Relaxed structures: Fr2ZnTe2

In Fr2ZnTe2, one Te atom in 12 was replaced by As, I or Bi. All runs used one cell of 30 atoms, in which the atoms and the lattice relaxed.

Fr2ZnTe2 (C2/c), relaxed in r2SCAN (our DFT code):
{"group": "C2/c", "cell": {"a": 10.772, "b": 15.612, "c": 7.235, "beta": 132.0}, "sites": [["Fr", "8f", 0.177, 0.3546, 0.6778], ["Te", "8f", 0.1733, 0.0948, 0.6727], ["Zn", "4e", 0, 0, 0.75]]}

Fr2ZnTe2 (C2/c), relaxed in N12 (VASP):
{"group": "C2/c", "cell": {"a": 10.749, "b": 15.528, "c": 7.221, "beta": 131.97}, "sites": [["Fr", "8f", 0.1829, 0.3569, 0.6833], ["Te", "8f", 0.1717, 0.0948, 0.6711], ["Zn", "4e", 0, 0, 0.25]]}

Fr2ZnTe2 (C2/c), relaxed in r2SCAN+D3(BJ)-ATM (our DFT code):
{"group": "C2/c", "cell": {"a": 10.697, "b": 15.473, "c": 7.187, "beta": 132.09}, "sites": [["Fr", "8f", 0.1754, 0.3546, 0.6758], ["Te", "8f", 0.1744, 0.0956, 0.6741], ["Zn", "4e", 0, 0, 0.75]]}

As substituting for Te in Fr2ZnTe2 (C2/c), 1 in 12, spin-polarized, relaxed in r2SCAN (our DFT code):
30
Lattice="3.9861 -7.7855 -3.5942 -3.9874 -7.7859 3.5935 -8.021 -0.0013 -14.4271" pbc="T T T"
Zn -3.953 -7.757 -16.124
Te -5.45 -9.316 -14.413
Fr -6.663 -5.572 -14.418
Zn -3.959 -7.753 -12.713
Te -5.4 -6.313 -10.86
As -6.672 -14.231 -10.82
Fr -6.558 -10.111 -10.844
Te -10.604 -9.275 -10.812
Te -2.626 -9.259 -10.836
Fr -9.43 -5.535 -10.77
Fr -5.456 -2.302 -10.822
Zn -4.016 -7.775 -9.043
Fr -5.44 -13.302 -7.28
Fr -1.426 -10.029 -7.214
Te -5.419 -9.243 -7.231
Te -2.64 -6.285 -7.237
Fr -6.62 -5.519 -7.239
Fr -2.598 -2.251 -7.204
Zn -4.018 -7.764 -5.424
Fr -2.588 -13.291 -3.584
Fr 1.416 -10.032 -3.573
Te -2.626 -9.242 -3.62
Te -5.401 -6.285 -3.614
Fr -1.418 -5.508 -3.611
Te -1.396 -1.457 -3.586
Te 2.635 -6.297 -3.542
Zn -4.004 -7.768 -1.805
Fr -1.418 -10.046 -0.006
Te -2.611 -6.293 0.003
Zn -3.976 -7.78 1.825

As substituting for Te in Fr2ZnTe2 (C2/c), 1 in 12, spin-polarized, relaxed in PBEsol (our DFT code):
30
Lattice="3.8978 -7.6345 -3.5448 -3.9043 -7.6381 3.5452 -7.8612 -0.003 -14.2449" pbc="T T T"
Zn -3.875 -7.602 -15.909
Te -5.366 -9.151 -14.228
Fr -6.517 -5.478 -14.235
Zn -3.877 -7.599 -12.559
As -6.516 -13.931 -10.685
Fr -6.414 -9.908 -10.708
Te -10.38 -9.119 -10.677
Te -2.568 -9.1 -10.699
Te -5.314 -6.179 -10.722
Fr -5.366 -2.247 -10.688
Fr -9.259 -5.441 -10.63
Zn -3.941 -7.626 -8.925
Fr -5.353 -13.059 -7.194
Fr -1.422 -9.826 -7.121
Te -5.329 -9.086 -7.139
Te -2.573 -6.144 -7.145
Fr -6.474 -5.426 -7.148
Fr -2.534 -2.195 -7.115
Zn -3.939 -7.617 -5.356
Te -2.557 -9.087 -3.576
Te -5.309 -6.148 -3.568
Fr -1.41 -5.416 -3.563
Fr -2.524 -13.049 -3.539
Fr 1.401 -9.829 -3.521
Te 2.558 -6.16 -3.493
Te -1.389 -1.449 -3.54
Zn -3.924 -7.622 -1.783
Fr -1.407 -9.845 -0.003
Te -2.541 -6.157 0.002
Zn -3.896 -7.636 1.798

As substituting for Te in Fr2ZnTe2 (C2/c), 1 in 12, spin-polarized, relaxed in N12 (VASP):
30
Lattice="3.9781 -7.7421 -3.5856 -3.9861 -7.7462 3.5856 -8.0066 -0.0041 -14.3885" pbc="T T T"
Zn -3.952 -7.717 -16.057
Te -5.445 -9.282 -14.373
Fr -6.611 -5.586 -14.379
Zn -3.953 -7.714 -12.705
As -6.672 -14.166 -10.794
Fr -6.506 -10.018 -10.815
Te -10.618 -9.229 -10.78
Te -2.642 -9.209 -10.808
Te -5.378 -6.285 -10.831
Fr -5.491 -2.257 -10.798
Fr -9.467 -5.549 -10.724
Zn -4.01 -7.734 -9.014
Fr -5.487 -13.271 -7.273
Fr -1.469 -9.937 -7.19
Te -5.393 -9.196 -7.211
Te -2.649 -6.248 -7.216
Fr -6.556 -5.52 -7.217
Fr -2.551 -2.199 -7.193
Zn -4.013 -7.723 -5.407
Fr -2.542 -13.248 -3.581
Fr 1.463 -9.943 -3.561
Te -2.637 -9.193 -3.608
Te -5.377 -6.251 -3.603
Fr -1.467 -5.508 -3.599
Te -1.382 -1.447 -3.58
Te 2.642 -6.265 -3.535
Zn -3.998 -7.728 -1.798
Fr -1.461 -9.962 0.002
Te -2.621 -6.26 0.006
Zn -3.975 -7.739 1.817

As substituting for Te in Fr2ZnTe2 (C2/c), 1 in 12, spin-polarized, relaxed in r2SCAN+D3(BJ)-ATM (our DFT code):
30
Lattice="3.9503 -7.7195 -3.5704 -3.9523 -7.7201 3.5695 -7.9518 -0.0018 -14.3337" pbc="T T T"
Zn -3.918 -7.691 -16.02
Te -5.411 -9.246 -14.32
Fr -6.614 -5.523 -14.325
Zn -3.923 -7.687 -12.631
As -6.601 -14.098 -10.751
Fr -6.507 -10.036 -10.773
Te -2.594 -9.192 -10.765
Te -5.366 -6.253 -10.789
Fr -5.401 -2.287 -10.752
Te -10.502 -9.208 -10.744
Fr -9.342 -5.486 -10.7
Zn -3.983 -7.71 -8.984
Fr -5.387 -13.185 -7.235
Fr -1.408 -9.948 -7.167
Te -5.383 -9.176 -7.183
Te -2.608 -6.22 -7.19
Fr -6.572 -5.469 -7.193
Fr -2.583 -2.234 -7.157
Zn -3.984 -7.698 -5.389
Fr -2.573 -13.174 -3.56
Fr 1.396 -9.951 -3.55
Te -2.593 -9.174 -3.597
Te -5.365 -6.221 -3.59
Fr -1.4 -5.456 -3.588
Te -1.395 -1.455 -3.563
Te 2.601 -6.233 -3.519
Zn -3.97 -7.701 -1.793
Fr -1.399 -9.964 -0.007
Te -2.579 -6.228 0.003
Zn -3.942 -7.715 1.812

As substituting for Te in Fr2ZnTe2 (C2/c), 1 in 12, spin-polarized, relaxed in HSE06 (our DFT code):
30
Lattice="4.003 -7.7706 -3.6094 -4.0064 -7.7721 3.6089 -8.0208 -0.0022 -14.4485" pbc="T T T"
Zn -3.946 -7.745 -16.161
Te -5.443 -9.306 -14.44
Fr -6.664 -5.574 -14.444
Zn -3.955 -7.741 -12.73
Fr -6.559 -10.063 -10.861
Te -2.614 -9.252 -10.854
Te -5.397 -6.286 -10.877
As -6.666 -14.188 -10.838
Te -10.619 -9.267 -10.817
Fr -9.446 -5.537 -10.789
Fr -5.457 -2.291 -10.839
Zn -4.012 -7.761 -9.059
Fr -5.445 -13.291 -7.279
Fr -1.422 -10.002 -7.226
Te -5.425 -9.235 -7.244
Te -2.633 -6.269 -7.245
Fr -6.613 -5.516 -7.245
Fr -2.591 -2.237 -7.22
Zn -4.021 -7.754 -5.43
Fr -2.589 -13.281 -3.592
Fr 1.427 -10.002 -3.584
Te -2.629 -9.238 -3.621
Te -5.411 -6.269 -3.617
Te 2.643 -6.276 -3.559
Fr -1.423 -5.511 -3.615
Te -1.394 -1.466 -3.594
Zn -4.015 -7.758 -1.802
Fr -1.427 -10.018 0
Te -2.622 -6.275 0.01
Zn -3.995 -7.767 1.836

I substituting for Te in Fr2ZnTe2 (C2/c), 1 in 12, relaxed in r2SCAN (our DFT code):
30
Lattice="4.0091 -7.8441 -3.6537 -4.0382 -7.8505 3.6356 -8.0712 -0.0319 -14.6047" pbc="T T T"
Zn -4.215 -8.099 -16.626
Te -5.405 -9.331 -14.598
Fr -6.672 -5.629 -14.622
Zn -4.207 -7.984 -12.61
I -6.524 -14.103 -10.982
Te -10.671 -9.4 -11.007
Fr -9.5 -5.585 -11.032
Fr -6.699 -10.129 -10.884
Te -2.645 -9.319 -10.925
Te -5.472 -6.337 -10.941
Fr -5.474 -2.27 -10.925
Zn -4.052 -7.832 -9.103
Fr -5.468 -13.39 -7.266
Fr -1.46 -10.138 -7.293
Te -5.462 -9.3 -7.313
Te -2.647 -6.368 -7.31
Fr -6.539 -5.492 -7.263
Fr -2.573 -2.272 -7.276
Zn -4.045 -7.843 -5.473
Fr -2.634 -13.432 -3.68
Fr 1.323 -10.196 -3.74
Te -2.654 -9.345 -3.677
Te 2.646 -6.38 -3.662
Fr -1.461 -5.585 -3.676
Te -5.435 -6.367 -3.646
Te -1.394 -1.495 -3.637
Zn -4.044 -7.866 -1.847
Fr -1.461 -10.154 -0.079
Te -2.635 -6.387 -0.021
Zn -4.026 -7.868 1.77

I substituting for Te in Fr2ZnTe2 (C2/c), 1 in 12, relaxed in PBEsol (our DFT code):
30
Lattice="3.9267 -7.6873 -3.5964 -3.9519 -7.6959 3.587 -7.8963 -0.0217 -14.3863" pbc="T T T"
Zn -4.093 -7.897 -16.34
Te -5.32 -9.165 -14.378
Fr -6.533 -5.517 -14.398
Zn -4.102 -7.809 -12.446
Fr -9.306 -5.469 -10.862
I -6.41 -13.851 -10.815
Te -10.407 -9.207 -10.828
Te -2.561 -9.15 -10.771
Te -5.372 -6.193 -10.779
Fr -5.367 -2.236 -10.766
Fr -6.531 -9.918 -10.728
Zn -3.96 -7.679 -8.975
Fr -1.435 -9.922 -7.178
Te -5.357 -9.14 -7.204
Te -2.569 -6.22 -7.201
Fr -6.389 -5.405 -7.154
Fr -2.499 -2.212 -7.167
Fr -5.361 -13.136 -7.149
Zn -3.955 -7.686 -5.39
Fr 1.326 -9.966 -3.67
Fr -2.558 -13.169 -3.617
Te -2.571 -9.174 -3.616
Te -5.341 -6.219 -3.59
Te 2.584 -6.213 -3.592
Fr -1.445 -5.481 -3.618
Te -1.383 -1.475 -3.575
Zn -3.958 -7.706 -1.812
Fr -1.449 -9.929 -0.066
Te -2.564 -6.228 -0.015
Zn -3.937 -7.701 1.765

I substituting for Te in Fr2ZnTe2 (C2/c), 1 in 12, relaxed in N12 (VASP):
30
Lattice="4.0099 -7.8074 -3.652 -4.0442 -7.812 3.6243 -8.0729 -0.0432 -14.5731" pbc="T T T"
Zn -4.255 -8.1 -16.638
Te -5.359 -9.28 -14.573
Fr -6.623 -5.633 -14.589
Zn -4.195 -7.945 -12.558
I -6.488 -13.99 -10.959
Te -10.703 -9.37 -10.989
Fr -9.548 -5.601 -11.007
Te -2.655 -9.298 -10.898
Te -5.476 -6.309 -10.917
Fr -5.505 -2.212 -10.886
Fr -6.673 -10.034 -10.846
Zn -4.06 -7.807 -9.095
Fr -5.517 -13.376 -7.25
Fr -1.524 -10.065 -7.286
Te -5.454 -9.262 -7.295
Te -2.668 -6.352 -7.294
Fr -6.491 -5.502 -7.254
Fr -2.517 -2.237 -7.256
Zn -4.049 -7.819 -5.465
Fr 1.331 -10.138 -3.779
Fr -2.601 -13.423 -3.688
Te -2.663 -9.309 -3.674
Te 2.647 -6.353 -3.663
Fr -1.513 -5.599 -3.672
Te -5.414 -6.345 -3.643
Te -1.381 -1.497 -3.638
Zn -4.038 -7.832 -1.845
Fr -1.524 -10.061 -0.085
Te -2.648 -6.358 -0.024
Zn -4.043 -7.831 1.757

I substituting for Te in Fr2ZnTe2 (C2/c), 1 in 12, relaxed in r2SCAN+D3(BJ)-ATM (our DFT code):
30
Lattice="3.9706 -7.772 -3.6288 -3.9921 -7.7719 3.605 -7.9992 -0.0333 -14.5077" pbc="T T T"
Zn -4.185 -8.025 -16.515
Te -5.372 -9.268 -14.501
Fr -6.623 -5.568 -14.531
Zn -4.162 -7.909 -12.536
Fr -9.397 -5.531 -10.959
I -6.472 -13.962 -10.901
Te -10.556 -9.323 -10.941
Te -2.601 -9.235 -10.852
Te -5.42 -6.257 -10.875
Fr -5.411 -2.254 -10.854
Fr -6.646 -10.035 -10.818
Zn -4.01 -7.752 -9.045
Fr -1.427 -10.049 -7.25
Te -5.426 -9.217 -7.269
Te -2.608 -6.293 -7.26
Fr -5.388 -13.248 -7.222
Fr -6.504 -5.433 -7.219
Fr -2.575 -2.264 -7.231
Zn -4.005 -7.768 -5.44
Fr -2.618 -13.294 -3.658
Fr 1.297 -10.112 -3.71
Te -2.616 -9.269 -3.655
Fr -1.422 -5.521 -3.652
Te -5.391 -6.292 -3.627
Te 2.603 -6.309 -3.643
Te -1.395 -1.495 -3.615
Zn -3.999 -7.789 -1.84
Fr -1.416 -10.067 -0.08
Te -2.585 -6.32 -0.027
Zn -3.98 -7.795 1.752

Bi substituting for Te in Fr2ZnTe2 (C2/c), 1 in 12, spin-polarized, relaxed in r2SCAN (our DFT code):
30
Lattice="3.9495 -7.8003 -3.6219 -4.0511 -7.8534 3.6243 -8.047 -0.0498 -14.5429" pbc="T T T"
Zn -4.055 -7.867 -16.357
Fr -6.736 -5.67 -14.555
Te -5.476 -9.364 -14.525
Zn -4.04 -7.826 -12.719
Fr -9.507 -5.625 -11.005
Bi -6.691 -14.163 -10.927
Fr -6.664 -10.04 -10.908
Te -10.718 -9.435 -10.947
Te -2.678 -9.296 -10.873
Te -5.467 -6.348 -10.896
Fr -5.5 -2.363 -10.91
Zn -4.078 -7.825 -9.074
Fr -1.497 -10.109 -7.254
Te -5.491 -9.295 -7.269
Fr -6.582 -5.499 -7.258
Fr -2.611 -2.268 -7.267
Fr -5.527 -13.384 -7.193
Te -2.688 -6.359 -7.248
Zn -4.086 -7.847 -5.447
Fr -2.69 -13.398 -3.621
Fr 1.359 -10.099 -3.618
Te -2.693 -9.336 -3.648
Te -5.461 -6.375 -3.625
Te 2.547 -6.36 -3.632
Fr -1.489 -5.58 -3.632
Te -1.406 -1.505 -3.639
Zn -4.075 -7.872 -1.826
Fr -1.476 -10.156 -0.021
Te -2.687 -6.398 -0.017
Zn -4.064 -7.89 1.804

Bi substituting for Te in Fr2ZnTe2 (C2/c), 1 in 12, spin-polarized, relaxed in PBEsol (our DFT code):
30
Lattice="3.8642 -7.6513 -3.5719 -3.9644 -7.7037 3.5739 -7.8863 -0.0496 -14.3552" pbc="T T T"
Zn -3.977 -7.719 -16.138
Fr -6.588 -5.575 -14.367
Te -5.39 -9.206 -14.336
Zn -3.961 -7.682 -12.561
Fr -9.329 -5.53 -10.862
Bi -6.538 -13.87 -10.788
Fr -6.513 -9.841 -10.768
Te -10.485 -9.278 -10.809
Te -5.376 -6.212 -10.757
Fr -5.41 -2.309 -10.772
Te -2.613 -9.141 -10.732
Zn -3.999 -7.677 -8.956
Fr -1.489 -9.902 -7.158
Te -5.399 -9.137 -7.174
Te -2.62 -6.216 -7.157
Fr -6.434 -5.41 -7.166
Fr -2.544 -2.209 -7.172
Fr -5.433 -13.142 -7.104
Zn -4.003 -7.697 -5.377
Fr -2.616 -13.153 -3.576
Fr 1.345 -9.894 -3.569
Te -2.618 -9.176 -3.602
Te -5.364 -6.23 -3.578
Te 2.475 -6.22 -3.579
Fr -1.477 -5.484 -3.585
Te -1.398 -1.493 -3.592
Zn -3.99 -7.72 -1.805
Fr -1.465 -9.951 -0.019
Te -2.611 -6.256 -0.018
Zn -3.977 -7.74 1.779

Bi substituting for Te in Fr2ZnTe2 (C2/c), 1 in 12, spin-polarized, relaxed in N12 (VASP):
30
Lattice="3.948 -7.758 -3.6223 -4.0316 -7.7992 3.6194 -8.0313 -0.0454 -14.54" pbc="T T T"
Zn -4.039 -7.805 -16.391
Fr -6.642 -5.647 -14.557
Te -5.423 -9.283 -14.524
Zn -4.024 -7.788 -12.684
Te -10.7 -9.358 -10.967
Fr -9.523 -5.615 -10.992
Bi -6.688 -14.071 -10.929
Fr -6.608 -9.96 -10.896
Te -2.685 -9.258 -10.853
Te -5.444 -6.321 -10.878
Fr -5.529 -2.295 -10.915
Zn -4.061 -7.785 -9.057
Te -5.448 -9.248 -7.257
Fr -6.546 -5.518 -7.25
Fr -2.569 -2.217 -7.267
Fr -5.551 -13.341 -7.211
Fr -1.531 -10.014 -7.244
Te -2.691 -6.315 -7.247
Zn -4.066 -7.798 -5.443
Te 2.553 -6.323 -3.658
Fr -2.625 -13.346 -3.637
Fr 1.415 -10.006 -3.625
Te -2.687 -9.276 -3.646
Te -5.425 -6.329 -3.627
Fr -1.52 -5.577 -3.638
Te -1.39 -1.495 -3.647
Zn -4.055 -7.815 -1.832
Fr -1.504 -10.054 -0.023
Te -2.674 -6.349 -0.027
Zn -4.045 -7.829 1.779

Bi substituting for Te in Fr2ZnTe2 (C2/c), 1 in 12, spin-polarized, relaxed in r2SCAN+D3(BJ)-ATM (our DFT code):
30
Lattice="3.9112 -7.7263 -3.5959 -4.0153 -7.7808 3.5985 -7.9711 -0.051 -14.4376" pbc="T T T"
Zn -4.019 -7.794 -16.237
Te -5.438 -9.288 -14.42
Fr -6.687 -5.607 -14.449
Zn -4.006 -7.753 -12.629
Te -10.606 -9.359 -10.866
Fr -9.406 -5.567 -10.921
Bi -6.619 -14.017 -10.847
Fr -6.617 -9.96 -10.828
Te -2.64 -9.218 -10.795
Te -5.432 -6.281 -10.817
Fr -5.431 -2.345 -10.83
Zn -4.04 -7.752 -9.008
Fr -1.469 -10.025 -7.203
Te -5.453 -9.221 -7.217
Te -2.652 -6.288 -7.195
Fr -6.538 -5.44 -7.206
Fr -2.6 -2.258 -7.216
Fr -5.467 -13.25 -7.147
Zn -4.048 -7.775 -5.408
Fr -2.685 -13.266 -3.594
Fr 1.332 -10.013 -3.59
Te -2.656 -9.261 -3.621
Te -5.425 -6.308 -3.599
Te 2.509 -6.29 -3.605
Fr -1.463 -5.519 -3.605
Te -1.405 -1.504 -3.612
Zn -4.039 -7.8 -1.813
Fr -1.448 -10.069 -0.021
Te -2.653 -6.326 -0.017
Zn -4.027 -7.817 1.791

Bi substituting for Te in Fr2ZnTe2 (C2/c), 1 in 12, spin-polarized, relaxed in HSE06 (our DFT code):
30
Lattice="3.9635 -7.7875 -3.6358 -4.0656 -7.8407 3.6383 -8.0458 -0.0499 -14.566" pbc="T T T"
Zn -4.048 -7.858 -16.393
Te -5.47 -9.356 -14.553
Fr -6.734 -5.674 -14.583
Zn -4.035 -7.817 -12.742
Te -10.725 -9.429 -10.954
Fr -9.52 -5.625 -11.012
Bi -6.683 -14.131 -10.942
Fr -6.658 -10.013 -10.926
Te -2.665 -9.291 -10.893
Te -5.468 -6.332 -10.919
Fr -5.506 -2.36 -10.929
Zn -4.074 -7.814 -9.091
Fr -1.496 -10.081 -7.268
Te -5.496 -9.287 -7.281
Te -2.685 -6.338 -7.262
Fr -6.58 -5.498 -7.268
Fr -2.602 -2.251 -7.282
Fr -5.533 -13.373 -7.206
Zn -4.089 -7.833 -5.455
Te -2.692 -9.329 -3.65
Fr -2.687 -13.387 -3.626
Fr 1.372 -10.069 -3.628
Te -5.469 -6.354 -3.627
Te 2.555 -6.339 -3.646
Fr -1.494 -5.581 -3.639
Te -1.404 -1.51 -3.647
Zn -4.081 -7.859 -1.824
Fr -1.486 -10.129 -0.015
Te -2.691 -6.377 -0.009
Zn -4.075 -7.876 1.815
